Relaxed structures from a DFT study of Cu on N's site in free-standing monolayer h-BN

They can include metastable forms and reference structures, such as a clean host or a free molecule. Learned potentials proposed many of the starting structures, and made any amorphous part.

A slab (B81CuN80, charge +2), relaxed in r2SCAN+rVV10:
162
Lattice="22.4948 0 0 -11.2474 19.4811 0 0 0 16" pbc="T T F"
Cu -0.001 1.441 7.132
B 1.408 2.256 8.351
B 21.087 2.256 8.355
B 11.247 19.297 8.357
N 2.518 1.436 8.475
N 19.977 1.435 8.482
N -1.252 3.627 8.476
N 1.253 3.628 8.474
B 0 4.372 8.519
N -9.982 18.747 8.479
N 9.982 18.747 8.484
B -8.71 19.46 8.523
B 8.711 19.459 8.53
B 3.801 2.182 8.6
B 18.694 2.182 8.606
N 3.758 3.613 8.631
N 18.737 3.613 8.634
B 2.54 4.365 8.599
B 19.955 4.365 8.6
N 0 5.777 8.626
N 11.248 16.585 8.639
B 9.987 17.263 8.609
B 12.508 17.263 8.604
N -7.494 18.757 8.63
N 7.495 18.757 8.64
B 5.021 -0.002 8.683
B 17.474 -0.002 8.692
N 5.009 1.444 8.675
N 17.486 1.444 8.682
B 6.271 2.172 8.745
B 16.224 2.172 8.748
B 5.024 4.343 8.724
B 17.471 4.343 8.723
N -2.505 5.781 8.671
N 2.506 5.781 8.673
B -1.259 6.514 8.678
B 1.259 6.513 8.68
B 3.767 6.509 8.744
B 18.728 6.509 8.738
N -1.251 7.937 8.738
N 1.252 7.937 8.741
B 11.248 15.123 8.728
B 13.752 15.129 8.742
N -8.744 16.585 8.675
N -6.249 16.593 8.741
N 8.744 16.586 8.685
B -7.486 17.299 8.682
B 7.486 17.299 8.694
N -4.997 18.761 8.744
B 7.509 0.002 8.782
B 10.001 0.002 8.828
B 12.494 0.002 8.829
B 14.986 0.002 8.787
N 7.503 1.445 8.786
N 9.999 1.445 8.835
N 12.496 1.445 8.835
N 14.993 1.445 8.789
B 8.757 2.169 8.821
B 11.248 2.168 8.843
B 13.738 2.169 8.82
N 6.254 3.611 8.762
N 8.751 3.61 8.832
N 13.744 3.61 8.829
N 16.241 3.611 8.761
B 7.511 4.336 8.812
B 12.493 4.333 8.849
B 14.984 4.336 8.808
N 5.004 5.776 8.762
N 7.502 5.774 8.829
N 14.993 5.774 8.822
N 17.491 5.776 8.756
B 6.261 6.501 8.811
B 13.741 6.497 8.847
B 16.234 6.501 8.802
N -3.753 7.94 8.775
N 3.753 7.939 8.785
N 6.252 7.938 8.832
N 16.243 7.938 8.819
B -2.506 8.667 8.772
B 0 8.667 8.758
B 2.506 8.667 8.78
B 5.007 8.664 8.82
B 14.991 8.66 8.84
B 17.488 8.664 8.807
N -5.001 10.102 8.82
N -2.501 10.101 8.8
N 0 10.1 8.793
N 2.501 10.101 8.809
N 5.001 10.102 8.835
N 14.995 10.1 8.84
B -3.752 10.825 8.814
B -1.251 10.826 8.805
B 1.251 10.826 8.81
B 3.753 10.825 8.827
B 6.252 10.821 8.845
B 11.248 10.816 8.85
B 13.745 10.817 8.841
B 16.243 10.821 8.829
N -6.249 12.264 8.821
N -3.75 12.265 8.819
N -1.25 12.265 8.819
N 1.25 12.265 8.824
N 3.75 12.265 8.833
N 6.25 12.264 8.837
N 8.749 12.263 8.833
N 11.248 12.262 8.826
N 13.747 12.262 8.822
B -4.999 12.984 8.815
B -2.5 12.987 8.821
B 0 12.988 8.825
B 2.5 12.987 8.83
B 4.999 12.984 8.831
B 7.498 12.977 8.824
B 9.997 12.973 8.812
B 12.498 12.973 8.806
B 14.998 12.977 8.81
N -7.498 14.426 8.779
N -5 14.429 8.802
N -2.5 14.43 8.82
N 0 14.43 8.83
N 2.501 14.431 8.829
N 5 14.429 8.816
N 7.498 14.426 8.793
N 9.998 14.424 8.766
N 12.498 14.424 8.761
B -6.244 15.142 8.775
B -3.747 15.149 8.807
B 3.747 15.149 8.818
B 6.245 15.142 8.789
B 8.743 15.129 8.752
B -1.249 15.152 8.826
B 1.249 15.152 8.83
N -3.75 16.596 8.795
N -1.25 16.596 8.826
N 1.25 16.596 8.829
N 3.75 16.596 8.805
N 6.249 16.593 8.754
B -4.991 17.312 8.761
B -2.496 17.316 8.812
B 0 17.317 8.83
B 2.496 17.316 8.817
B 4.991 17.312 8.771
N -2.499 18.761 8.811
N 0 18.761 8.833
N 2.499 18.761 8.814
N 4.998 18.761 8.753
N 11.248 3.609 8.852
B 10.002 4.333 8.852
N 9.999 5.773 8.861
N 12.496 5.773 8.857
B 8.754 6.497 8.854
B 11.248 6.496 8.865
N 8.75 7.937 8.862
N 11.248 7.937 8.868
N 13.745 7.937 8.852
B 7.504 8.66 8.853
B 10 8.657 8.866
B 12.495 8.657 8.861
N 7.5 10.1 8.854
N 9.998 10.1 8.86
N 12.497 10.1 8.854
B 8.75 10.817 8.852

A slab (B81CuN80, charge +2, net moment 2 μB), relaxed in r2SCAN+rVV10:
162
Lattice="22.4948 0 0 -11.2474 19.4811 0 0 0 16" pbc="T T F"
Cu 0 1.439 7.14
B 1.31 2.198 8.501
B 21.187 2.197 8.507
B 11.247 19.419 8.531
N 2.494 1.435 8.625
N 20.002 1.434 8.626
N -1.238 3.604 8.634
N 1.239 3.605 8.629
N -9.994 18.771 8.644
N 9.995 18.771 8.639
B 17.489 -0.001 8.749
N 4.997 1.443 8.736
N 17.499 1.443 8.736
B 3.763 2.171 8.687
B 18.732 2.17 8.69
N 3.747 3.606 8.695
N 18.749 3.606 8.703
B 0 4.349 8.666
B 2.511 4.337 8.691
B 5.005 4.332 8.735
B 17.49 4.332 8.745
B 19.984 4.336 8.698
N -2.497 5.769 8.749
N 0 5.772 8.735
N 2.498 5.769 8.74
N 8.75 16.598 8.745
N 11.248 16.599 8.715
B 9.997 17.303 8.702
B 12.498 17.303 8.707
N -7.497 18.759 8.735
N 7.497 18.759 8.728
B -8.729 19.471 8.668
B 8.729 19.471 8.665
B 5.006 0 8.754
B 7.501 0.002 8.799
B 9.999 0 8.818
B 12.496 0 8.818
B 14.995 0.002 8.796
N 7.497 1.444 8.783
N 9.998 1.444 8.803
N 12.498 1.443 8.804
N 14.998 1.444 8.784
B 6.254 2.166 8.758
B 8.749 2.165 8.789
B 11.248 2.166 8.799
B 13.747 2.165 8.792
B 16.242 2.166 8.761
N 6.248 3.608 8.752
N 8.748 3.608 8.778
N 11.248 3.608 8.788
N 13.747 3.608 8.785
N 16.247 3.608 8.76
B 7.501 4.332 8.766
B 10 4.329 8.782
B 12.496 4.329 8.786
B 14.995 4.332 8.776
N 4.999 5.771 8.754
N 7.499 5.772 8.768
N 9.998 5.773 8.778
N 12.497 5.772 8.784
N 14.997 5.772 8.782
N 17.496 5.771 8.769
B -3.752 6.496 8.775
B -1.252 6.499 8.762
B 1.253 6.499 8.757
B 3.753 6.496 8.762
B 6.252 6.494 8.768
B 8.748 6.494 8.776
B 11.248 6.495 8.783
B 13.747 6.494 8.788
B 16.243 6.494 8.785
N -3.749 7.934 8.804
N -1.25 7.935 8.8
N 1.25 7.935 8.794
N 3.749 7.935 8.788
N 6.249 7.937 8.782
N 8.749 7.937 8.781
N 11.248 7.937 8.786
N 13.747 7.937 8.795
N 16.246 7.936 8.802
B -4.999 8.658 8.812
B -2.501 8.658 8.815
B 0 8.66 8.811
B 2.502 8.659 8.803
B 5 8.658 8.794
B 7.499 8.66 8.786
B 9.999 8.658 8.786
B 12.496 8.658 8.793
B 14.996 8.66 8.804
N -4.999 10.1 8.828
N -2.5 10.1 8.836
N 0 10.099 8.835
N 2.5 10.1 8.825
N 4.999 10.101 8.809
N 7.499 10.101 8.795
N 9.998 10.101 8.79
N 12.497 10.101 8.798
N 14.997 10.101 8.814
B -6.25 10.822 8.825
B -3.749 10.824 8.839
B -1.249 10.822 8.844
B 1.25 10.822 8.839
B 3.75 10.824 8.824
B 6.25 10.822 8.806
B 8.747 10.822 8.793
B 11.248 10.823 8.793
B 13.748 10.822 8.807
N -6.249 12.266 8.83
N -3.749 12.265 8.849
N 3.75 12.265 8.834
N 6.25 12.266 8.811
N 8.749 12.266 8.794
N 11.248 12.266 8.791
N 13.747 12.266 8.807
B -7.499 12.987 8.816
B -4.998 12.986 8.84
B 2.501 12.986 8.846
B 4.998 12.986 8.824
B 7.499 12.987 8.8
B 9.999 12.985 8.786
B 12.496 12.985 8.793
N -7.5 14.432 8.808
N -4.999 14.43 8.837
N 2.5 14.43 8.848
N 5 14.43 8.823
N 7.5 14.432 8.793
N 9.999 14.432 8.771
N 12.497 14.432 8.777
B -8.747 15.148 8.782
B -6.249 15.15 8.816
B 6.249 15.15 8.803
B 8.748 15.148 8.771
B 11.248 15.146 8.756
B -3.749 15.153 8.844
B 3.75 15.153 8.833
N -8.75 16.598 8.754
N -6.25 16.595 8.801
N -3.75 16.596 8.833
N -1.25 16.595 8.849
N 1.25 16.595 8.846
N 3.75 16.596 8.825
N 6.25 16.595 8.789
B -7.494 17.311 8.764
B -4.996 17.315 8.809
B -2.5 17.316 8.835
B 0 17.318 8.843
B 2.5 17.316 8.831
B 4.997 17.315 8.8
B 7.495 17.311 8.755
N -4.999 18.761 8.79
N -2.499 18.76 8.82
N 0 18.76 8.829
N 2.5 18.76 8.817
N 4.999 18.76 8.784
N -1.25 12.265 8.857
N 1.25 12.265 8.851
B -2.501 12.986 8.855
B 0 12.988 8.858
N -2.5 14.43 8.856
N 0 14.43 8.86
B -1.248 15.151 8.857
B 1.249 15.151 8.853

A slab (B81CuN80), relaxed in r2SCAN+rVV10:
162
Lattice="22.4948 0 0 -11.2474 19.4811 0 0 0 16" pbc="T T F"
Cu -0.075 1.401 7.048
B 1.374 2.239 8.041
N 2.524 1.464 8.418
N 1.279 3.621 8.426
B 3.772 2.182 8.558
N 3.774 3.623 8.552
B 2.525 4.342 8.571
B 2.474 0.052 8.695
N 5.007 1.457 8.693
B 6.258 2.175 8.729
N 6.264 3.617 8.715
B 0.032 4.282 8.705
B 5.018 4.341 8.668
N 2.516 5.772 8.725
N 5.015 5.781 8.738
B 4.988 0.017 8.757
B 7.492 0.007 8.81
B 9.991 0.001 8.847
N 7.503 1.45 8.782
N 10 1.445 8.831
N 19.991 1.401 8.84
B 8.753 2.17 8.803
B 11.25 2.166 8.846
N 8.759 3.613 8.8
N 11.257 3.61 8.846
B 7.512 4.337 8.771
B 10.009 4.334 8.83
N 0.018 5.732 8.813
N 7.512 5.78 8.798
N 10.011 5.778 8.846
B 1.259 6.475 8.793
B 3.763 6.496 8.77
B 6.262 6.501 8.797
B 8.761 6.501 8.84
N 3.757 7.936 8.844
N -7.524 18.796 8.79
N -5.01 18.772 8.811
N -2.508 18.763 8.843
B 22.377 0.16 8.871
N 12.497 1.442 8.863
N 14.995 1.437 8.881
N 17.494 1.428 8.874
B 21.325 1.983 8.866
B 18.753 2.139 8.868
B 13.748 2.162 8.873
B 16.248 2.154 8.883
N -1.17 3.485 8.877
N 13.757 3.606 8.875
N 16.262 3.597 8.892
N 18.776 3.575 8.901
B -2.439 4.248 8.906
B 12.508 4.33 8.866
B 15.011 4.323 8.89
B 17.522 4.307 8.907
N -2.463 5.71 8.915
N 17.518 5.75 8.923
N 12.51 5.774 8.879
N 15.012 5.766 8.904
B -3.717 6.453 8.928
B -1.228 6.455 8.893
B 11.261 6.499 8.874
B 13.762 6.493 8.9
B 16.266 6.481 8.92
N -3.732 7.905 8.937
N -1.239 7.906 8.92
N 1.255 7.92 8.861
N 6.259 7.943 8.853
N 8.76 7.944 8.875
N 11.259 7.943 8.897
N 13.759 7.938 8.916
N 16.26 7.927 8.931
B -4.983 8.642 8.939
B -2.488 8.635 8.936
B 0.004 8.639 8.904
B 2.502 8.648 8.873
B 5.006 8.659 8.871
B 7.508 8.665 8.884
B 10.009 8.667 8.901
B 12.509 8.665 8.916
B 15.009 8.658 8.93
N -4.994 10.091 8.944
N -2.498 10.084 8.941
N -0.001 10.085 8.926
N 2.498 10.092 8.913
N 5.002 10.101 8.914
N 7.505 10.107 8.92
N 10.006 10.111 8.927
N 12.505 10.111 8.934
N 15.002 10.105 8.94
B -6.244 10.825 8.943
B -3.747 10.814 8.943
B -1.251 10.81 8.937
B 1.246 10.811 8.927
B 3.747 10.816 8.925
B 6.251 10.823 8.929
B 8.754 10.831 8.934
B 11.255 10.836 8.938
B 13.753 10.834 8.942
N -6.255 12.275 8.944
N -3.755 12.262 8.939
N -1.257 12.256 8.937
N 1.242 12.256 8.938
N 3.743 12.258 8.944
N 6.247 12.266 8.949
N 8.751 12.275 8.95
N 13.745 12.283 8.949
B -7.504 13.01 8.945
B -5.005 12.994 8.937
B -2.506 12.983 8.933
B -0.008 12.979 8.934
B 2.491 12.978 8.941
B 4.993 12.98 8.949
N -5.013 14.441 8.925
N -2.511 14.429 8.92
N -0.011 14.424 8.926
N 2.488 14.422 8.938
N 4.988 14.422 8.948
N 7.492 14.432 8.949
N 9.996 14.45 8.949
N -7.516 14.461 8.938
B -1.261 15.149 8.913
B 1.238 15.145 8.925
B 3.736 15.143 8.938
B 6.236 15.142 8.942
B -8.767 15.201 8.937
B -6.263 15.174 8.922
B -3.761 15.157 8.91
B 8.74 15.159 8.939
B 11.242 15.186 8.945
N -6.27 16.62 8.894
N -3.763 16.602 8.882
N -1.262 16.593 8.891
N 1.237 16.589 8.909
N 3.733 16.586 8.923
N 6.229 16.582 8.924
N 8.734 16.6 8.913
N 11.234 16.638 8.929
N -8.783 16.658 8.916
B -5.013 17.33 8.863
B -2.511 17.319 8.871
B -0.012 17.313 8.89
B 2.485 17.31 8.908
B 4.981 17.306 8.916
B 7.475 17.301 8.908
B 9.979 17.336 8.895
B -10.037 17.41 8.915
B -7.52 17.355 8.876
N 4.978 18.748 8.897
N 7.461 18.737 8.885
N -0.009 18.758 8.87
N 2.487 18.754 8.891
N 9.959 18.777 8.853
N -10.063 18.891 8.877
B 1.241 19.479 8.874
B 3.735 19.475 8.889
B 6.223 19.468 8.885
B 8.696 19.451 8.866
N 11.251 12.282 8.951
B 7.497 12.989 8.952
B 10 13.003 8.951
B 12.497 13.011 8.952
N 12.489 14.461 8.951

A slab (B81CuN80), relaxed in r2SCAN+rVV10:
162
Lattice="22.4948 0 0 -11.2474 19.4811 0 0 0 16" pbc="T T F"
N 6.235 7.926 7.046
B 4.983 8.641 7.047
B 7.486 8.657 7.048
N 4.995 10.091 7.045
N 7.493 10.104 7.043
B 6.245 10.825 7.043
B 8.743 10.834 7.048
N 6.255 12.275 7.045
N 8.751 12.283 7.046
B 7.505 13.01 7.047
B 12.505 0.001 7.126
B 0.119 0.16 7.135
N 5.002 1.428 7.113
N 7.501 1.437 7.092
N 9.999 1.442 7.102
N 12.497 1.445 7.14
B 1.171 1.982 7.136
B 3.742 2.139 7.124
B 6.247 2.154 7.093
B 8.748 2.162 7.093
B 11.246 2.166 7.121
N 1.17 3.484 7.127
N 3.719 3.574 7.086
N 6.233 3.596 7.079
N 8.739 3.605 7.087
N 11.239 3.61 7.122
B 2.439 4.247 7.09
B 4.973 4.307 7.071
B 7.484 4.322 7.075
B 9.988 4.33 7.1
N 2.463 5.709 7.083
N 4.977 5.749 7.056
N 7.483 5.766 7.063
N 9.986 5.774 7.091
N 12.485 5.778 7.143
B 1.228 6.454 7.118
B 3.717 6.452 7.062
B 6.229 6.481 7.053
B 8.734 6.493 7.07
B 11.235 6.499 7.109
N 1.24 7.905 7.095
N 3.732 7.905 7.055
N 8.737 7.938 7.06
N 11.236 7.943 7.095
N 13.736 7.944 7.143
B -0.004 8.638 7.123
B 2.488 8.634 7.069
B 9.987 8.665 7.071
B 12.487 8.666 7.109
N -5.001 10.101 7.141
N -2.497 10.092 7.135
N 0.002 10.085 7.102
N 2.498 10.083 7.065
N 9.991 10.111 7.06
N 12.489 10.111 7.091
N 14.99 10.107 7.123
B -6.251 10.824 7.122
B -3.746 10.816 7.127
B -1.245 10.811 7.111
B 1.252 10.809 7.079
B 3.747 10.814 7.054
B 11.241 10.835 7.07
B 13.741 10.831 7.1
N -6.246 12.266 7.103
N -3.742 12.258 7.106
N -1.241 12.255 7.096
N 1.258 12.256 7.075
N 3.756 12.262 7.056
N 11.245 12.282 7.063
N 13.744 12.275 7.087
B -7.496 12.989 7.093
B -4.992 12.98 7.1
B -2.49 12.978 7.097
B 0.009 12.978 7.084
B 2.507 12.983 7.068
B 5.006 12.994 7.053
B 9.999 13.011 7.053
B 12.496 13.003 7.075
N -7.491 14.431 7.091
N -4.987 14.422 7.093
N -2.487 14.421 7.089
N 0.012 14.423 7.083
N 2.512 14.429 7.075
N 5.014 14.441 7.064
N 12.5 14.449 7.078
N 7.517 14.461 7.054
N 10.007 14.461 7.055
B -6.235 15.142 7.095
B -3.735 15.142 7.091
B -1.237 15.145 7.087
B 1.262 15.149 7.084
B -8.739 15.158 7.093
B 3.762 15.157 7.078
B 6.264 15.174 7.068
B 8.768 15.201 7.061
B 11.254 15.185 7.071
N -8.733 16.6 7.113
N -6.228 16.582 7.101
N -3.732 16.585 7.091
N -1.235 16.589 7.089
N 1.263 16.593 7.095
N 3.764 16.602 7.101
N 6.271 16.62 7.094
N 11.262 16.638 7.085
N 8.785 16.658 7.082
B -9.978 17.335 7.123
B -7.473 17.3 7.114
B -4.98 17.306 7.098
B -2.484 17.31 7.09
B 0.013 17.313 7.096
B 2.512 17.319 7.11
B 5.014 17.33 7.122
B 7.522 17.355 7.117
B 10.038 17.41 7.089
N -7.459 18.737 7.125
N -4.977 18.748 7.101
N -2.486 18.753 7.093
N 0.01 18.758 7.105
N 2.509 18.763 7.134
N 10.065 18.891 7.126
B -8.695 19.451 7.143
B -6.222 19.468 7.114
B -3.734 19.474 7.095
B -1.24 19.479 7.1
B 15.004 0.007 7.171
B 17.508 0.017 7.236
N 2.505 1.401 7.16
N 14.994 1.45 7.203
B 13.743 2.17 7.177
N 13.737 3.613 7.186
B 12.487 4.334 7.15
B 14.984 4.337 7.231
N -0.018 5.732 7.207
N 14.983 5.78 7.216
B -1.258 6.475 7.237
B 13.734 6.501 7.167
B 16.233 6.501 7.231
N -3.756 7.936 7.203
N -1.254 7.92 7.176
N 16.236 7.943 7.187
B -2.501 8.648 7.172
B 14.987 8.665 7.15
B 17.49 8.659 7.177
N -9.958 18.777 7.159
N 5.012 18.772 7.175
N 7.525 18.795 7.206
B 20.022 0.051 7.307
N 17.489 1.457 7.306
B 16.238 2.175 7.267
N 16.231 3.617 7.291
B -0.031 4.281 7.308
N -2.515 5.772 7.307
N 17.481 5.78 7.291
B 18.733 6.496 7.267
B 17.477 4.34 7.35
B 18.723 2.181 7.45
N 18.721 3.622 7.464
B 19.97 4.34 7.451
N 19.971 1.462 7.59
N -1.278 3.619 7.59
B 21.122 2.236 7.97
Cu 0.078 1.399 8.957

A slab (B81CuN80, charge +1, net moment 1 μB), relaxed in r2SCAN+rVV10:
162
Lattice="22.4948 0 0 -11.2474 19.4811 0 0 0 16" pbc="T T F"
Cu -0.004 1.445 7.117
B 1.311 2.199 8.479
B 21.181 2.202 8.481
B 11.248 19.411 8.484
N 2.493 1.435 8.599
N 20.001 1.436 8.608
N -1.24 3.607 8.609
N 1.239 3.606 8.598
B 0 4.351 8.638
N -9.993 18.769 8.601
N 9.994 18.77 8.6
B -8.728 19.47 8.635
B 8.728 19.471 8.637
B 5.008 -0.001 8.743
N 4.996 1.443 8.722
N 17.499 1.443 8.75
B 3.765 2.171 8.665
B 18.73 2.171 8.691
N 3.747 3.606 8.67
N 18.748 3.606 8.711
B 2.513 4.339 8.66
B 5.007 4.334 8.72
B 19.982 4.34 8.693
N 0 5.773 8.712
N 2.498 5.769 8.709
N 4.999 5.771 8.737
B 1.254 6.501 8.733
B 3.755 6.497 8.738
N 9.999 14.431 8.732
N 12.497 14.431 8.749
B 8.748 15.145 8.733
B 11.248 15.142 8.717
N -8.749 16.597 8.722
N 8.75 16.597 8.705
N 11.248 16.598 8.67
B -7.493 17.309 8.743
B 7.493 17.309 8.728
B 9.996 17.3 8.659
B 12.5 17.3 8.665
N -7.497 18.759 8.709
N 7.498 18.759 8.708
B 7.502 0.001 8.823
B 14.993 0.001 8.836
B 17.488 -0.001 8.753
N 7.497 1.444 8.807
N 14.999 1.444 8.837
B 6.255 2.167 8.762
B 8.75 2.167 8.832
B 16.241 2.167 8.801
N 6.248 3.608 8.752
N 8.748 3.608 8.82
N 16.248 3.608 8.809
B 7.503 4.332 8.785
B 9.999 4.331 8.839
B 14.993 4.332 8.843
B 17.488 4.334 8.779
N -2.498 5.769 8.753
N 7.499 5.772 8.78
N 9.998 5.772 8.828
N 17.497 5.771 8.81
B -1.253 6.501 8.757
B 6.253 6.496 8.763
B 8.751 6.495 8.802
B 11.248 6.494 8.84
B 16.242 6.496 8.844
B 18.741 6.497 8.803
N -3.749 7.934 8.839
N -1.25 7.935 8.807
N 1.251 7.935 8.781
N 3.75 7.935 8.768
N 6.249 7.936 8.773
N 8.749 7.936 8.795
N 11.248 7.937 8.829
B -2.502 8.66 8.84
B 0 8.661 8.813
B 2.503 8.661 8.791
B 5.002 8.659 8.779
B 7.501 8.658 8.784
B 9.999 8.658 8.806
B 12.497 8.658 8.839
N 0 10.099 8.849
N 2.5 10.1 8.823
N 5 10.1 8.796
N 7.499 10.101 8.784
N 9.998 10.101 8.793
N 12.497 10.101 8.825
B 1.251 10.823 8.848
B 3.751 10.823 8.818
B 6.25 10.822 8.79
B 8.749 10.821 8.781
B 11.248 10.82 8.798
B 13.746 10.821 8.835
N 3.751 12.265 8.835
N 6.25 12.266 8.793
N 8.749 12.266 8.769
N 11.248 12.266 8.776
N 13.746 12.266 8.816
B -7.499 12.984 8.829
B 5 12.986 8.816
B 7.499 12.984 8.774
B 9.998 12.982 8.759
B 12.497 12.982 8.781
N -7.5 14.431 8.806
N 5.001 14.43 8.817
N 7.5 14.431 8.762
B -6.248 15.148 8.821
B 6.248 15.148 8.784
B 13.748 15.145 8.76
B 3.749 15.151 8.844
N -6.25 16.595 8.796
N 3.751 16.596 8.844
N 6.251 16.595 8.774
B -4.996 17.315 8.818
B 4.997 17.315 8.807
N -5 18.761 8.797
N 5.001 18.761 8.802
B 9.999 0.001 8.869
B 12.497 0.001 8.875
N 9.997 1.444 8.862
N 12.498 1.444 8.874
B 11.248 2.166 8.869
B 13.745 2.166 8.86
N 11.248 3.608 8.862
N 13.748 3.608 8.861
B 12.496 4.331 8.863
N 12.497 5.772 8.858
N 14.997 5.772 8.853
B 13.745 6.495 8.859
N 13.747 7.937 8.857
N 16.246 7.936 8.86
B -5.001 8.659 8.86
B 14.995 8.658 8.862
N -4.999 10.1 8.873
N -2.5 10.1 8.866
N 14.996 10.101 8.859
B -6.25 10.822 8.866
B -3.75 10.823 8.874
B -1.25 10.823 8.867
N -6.25 12.266 8.86
N -3.75 12.265 8.878
N -1.25 12.265 8.88
N 1.251 12.265 8.869
B -4.999 12.986 8.867
B -2.5 12.987 8.88
B 0 12.987 8.879
B 2.5 12.987 8.859
N -5 14.431 8.857
N -2.5 14.431 8.878
N 0 14.43 8.883
N 2.501 14.43 8.867
B -3.749 15.151 8.865
B -1.249 15.152 8.881
B 1.25 15.152 8.879
N -3.751 16.596 8.855
N -1.25 16.596 8.879
N 1.251 16.596 8.88
B -2.498 17.317 8.866
B 0 17.317 8.881
B 2.499 17.317 8.865
N -2.5 18.761 8.858
N 0 18.761 8.88
N 2.501 18.761 8.864

A slab (B81CuN80, charge +2), relaxed in HSE06:
162
Lattice="22.4557 0 0 -11.2278 19.4472 0 0 0 16" pbc="T T F"
Cu 0.001 1.442 7.038
B 1.398 2.248 8.358
B 21.058 2.248 8.358
B 11.228 19.273 8.356
N 2.51 1.434 8.471
N 19.946 1.434 8.468
N -1.249 3.617 8.471
N 1.249 3.617 8.47
B 0 4.364 8.52
N -9.967 18.718 8.47
N 9.967 18.718 8.467
B -8.696 19.426 8.52
B 8.696 19.426 8.515
B 3.791 2.177 8.605
B 18.665 2.177 8.604
N 3.75 3.606 8.64
N 18.706 3.606 8.642
B 2.533 4.355 8.605
B 19.922 4.355 8.607
N 0 5.765 8.636
N 11.228 16.558 8.64
B 9.97 17.236 8.602
B 12.486 17.237 8.606
N -7.482 18.725 8.636
N 7.483 18.725 8.628
B 5.011 -0.001 8.699
B 17.445 -0.001 8.692
N 4.998 1.442 8.688
N 17.457 1.442 8.684
B 5.013 4.335 8.746
B 17.443 4.335 8.75
N -2.5 5.768 8.692
N 2.501 5.768 8.687
B -1.256 6.501 8.701
B 1.257 6.501 8.699
B 11.228 15.099 8.748
N -8.73 16.558 8.691
N 8.73 16.558 8.683
B -7.474 17.269 8.701
B 7.474 17.269 8.691
B 7.495 0.002 8.822
B 14.961 0.002 8.816
N 7.488 1.443 8.824
N 14.968 1.443 8.821
B 6.258 2.168 8.772
B 16.198 2.168 8.77
N 6.242 3.604 8.793
N 16.214 3.604 8.795
N 4.995 5.765 8.792
N 17.461 5.764 8.799
B 3.759 6.496 8.771
B 18.697 6.496 8.778
N -3.746 7.924 8.831
N -1.249 7.922 8.777
N 1.249 7.922 8.774
N 3.746 7.924 8.823
B -2.501 8.65 8.827
B 0 8.651 8.801
B 2.501 8.65 8.821
N 0 10.081 8.849
N -7.486 14.402 8.83
N 7.486 14.402 8.819
N 9.981 14.4 8.792
N 12.475 14.4 8.797
B -6.235 15.117 8.826
B 6.235 15.117 8.815
B 8.729 15.104 8.768
B 13.727 15.104 8.776
N -6.239 16.565 8.777
N -3.745 16.567 8.85
N 3.745 16.567 8.841
N 6.239 16.565 8.765
B -4.983 17.283 8.801
B 4.983 17.282 8.791
N -4.99 18.729 8.775
N 4.99 18.728 8.766
B 9.983 0.002 8.883
B 12.473 0.002 8.881
N 9.981 1.442 8.892
N 12.475 1.442 8.89
B 8.741 2.165 8.872
B 11.228 2.164 8.905
B 13.715 2.165 8.871
N 8.735 3.603 8.889
N 11.228 3.603 8.923
N 13.721 3.603 8.891
B 7.497 4.328 8.86
B 9.984 4.325 8.922
B 12.472 4.325 8.923
B 14.959 4.328 8.863
N 7.488 5.764 8.886
N 9.981 5.763 8.941
N 12.475 5.763 8.943
N 14.968 5.763 8.892
B 6.249 6.489 8.86
B 8.738 6.486 8.927
B 13.718 6.485 8.932
B 16.207 6.489 8.867
N 6.24 7.923 8.888
N 8.734 7.923 8.94
N 13.722 7.923 8.947
N 16.216 7.923 8.898
B 4.998 8.648 8.87
B 7.49 8.644 8.921
B 14.966 8.644 8.93
B 17.458 8.648 8.88
N -4.992 10.083 8.9
N -2.496 10.082 8.866
N 2.496 10.082 8.86
N 4.992 10.083 8.89
N 7.487 10.083 8.921
N 9.981 10.083 8.942
N 12.475 10.083 8.946
N 14.969 10.083 8.931
B -3.745 10.805 8.89
B -1.249 10.806 8.87
B 1.249 10.806 8.867
B 3.746 10.805 8.881
B 6.241 10.802 8.903
B 8.734 10.799 8.922
B 11.228 10.798 8.931
B 13.721 10.799 8.929
B 16.215 10.802 8.914
N -6.239 12.243 8.9
N -3.744 12.244 8.896
N -1.248 12.243 8.89
N 1.248 12.243 8.887
N 3.744 12.244 8.887
N 6.239 12.243 8.888
N 8.734 12.242 8.888
N 11.228 12.242 8.89
N 13.722 12.242 8.896
B -4.99 12.962 8.89
B -2.496 12.964 8.894
B 0 12.965 8.893
B 2.496 12.964 8.888
B 4.991 12.961 8.879
B 7.485 12.956 8.868
B 9.98 12.952 8.861
B 12.476 12.952 8.866
B 14.971 12.956 8.879
N -4.992 14.405 8.866
N -2.496 14.405 8.891
N 0 14.405 8.897
N 2.496 14.405 8.884
N 4.992 14.405 8.855
B -3.741 15.123 8.87
B -1.247 15.125 8.893
B 1.247 15.125 8.89
B 3.741 15.123 8.861
N -1.248 16.567 8.888
N 1.248 16.567 8.885
B -2.492 17.286 8.868
B 0 17.287 8.889
B 2.492 17.286 8.862
N -2.495 18.729 8.862
N 0 18.728 8.889
N 2.496 18.729 8.856
B 11.228 6.484 8.954
N 11.228 7.923 8.962
B 9.982 8.642 8.953
B 12.474 8.642 8.957
